Cubic ScNbCr4 from first principles

This crystal was modelled from HfNbCr4 (F-43m; itself a constructed crystal) by replacing Hf by Sc.

The geometry is from r2SCAN (our DFT code, 500 eV cutoff) under symmetry constraints. Values from the hybrid HSE06 (our DFT code) and PBEsol (our DFT code) follow a separate relaxation.

Computing times, on virtual CPUs of a shared AMD EPYC server
Method | k-points | One run
r2SCAN (our DFT code) | 10×10×10 | 33 s on 1 CPU
PBEsol (our DFT code) | 10×10×10 | 32 s on 1 CPU
MS-B86bl (VASP) | 10×10×10 | not given
r2SCAN (our DFT code, second run) | 10×10×10 | 48 s on 1 CPU
HSE06 (our DFT code) | 8×8×8 | 35 s on 6 CPUs
RPA@r2SCAN (VASP) | n/a | not given
One run is the wall time to compute the 6-atom cell from scratch, at fixed geometry with those k-points, plus any analysis of its bands, orbitals and charges, which differs between methods. The RPA's time for a cell covers about twenty starts of its program, on the primitive cell and several k-meshes, which count as one run.

The properties listed below are for a state with no moment on Cr. HSE06 tends to make a metal's bands too wide and its moments too large, so a GGA is often nearer to measurement. The density of states is a broadened average over interpolated bands, and can be 20% or more from the value at the Fermi level itself.

data_ScNbCr4
_symmetry_space_group_name_H-M 'F-43m'
_symmetry_Int_Tables_number 216
_cell_length_a 6.971
_cell_length_b 6.971
_cell_length_c 6.971
_cell_angle_alpha 90
_cell_angle_beta 90
_cell_angle_gamma 90
loop_
_atom_site_label
_atom_site_fract_x
_atom_site_fract_y
_atom_site_fract_z
Cr1 0.1251 0.1251 0.6251
Nb1 0.25 0.25 0.25
Sc1 0 0 0

At 0 K, r2SCAN finds no imaginary vibration at the zone centre. In r2SCAN it is unstable against its elements. The RPA's numerical error is about 5 meV per atom in a crystal with a clear gap and 15 in one without, or at times three times that, so it doesn't resolve smaller differences. Its formation energies count from magnetic elements whose own energies can be 0.1 to 0.2 eV per atom off. In RPA@r2SCAN (VASP), at the r2SCAN geometry, this crystal's formation energy from the elements is −0.031 eV/atom.

Formation energy (eV/atom): r2SCAN gives 0.199, HSE06 gives 0.760, PBEsol gives −0.002
Volume per atom (Å³): r2SCAN gives 14.11, HSE06 gives 13.86, PBEsol gives 13.81
Bulk modulus (GPa): HSE06 gives 216, PBEsol gives 205
Density of states at E_F (states/eV per atom): r2SCAN gives 0.49, HSE06 gives 0.34, PBEsol gives 0.56
Shear modulus (GPa): HSE06 gives 66, PBEsol gives 72
Debye temperature from elasticity (K): HSE06 gives 431, PBEsol gives 448

It has no band gap in r2SCAN, and the states at the Fermi level are mainly Cr d. It has none in HSE06 either.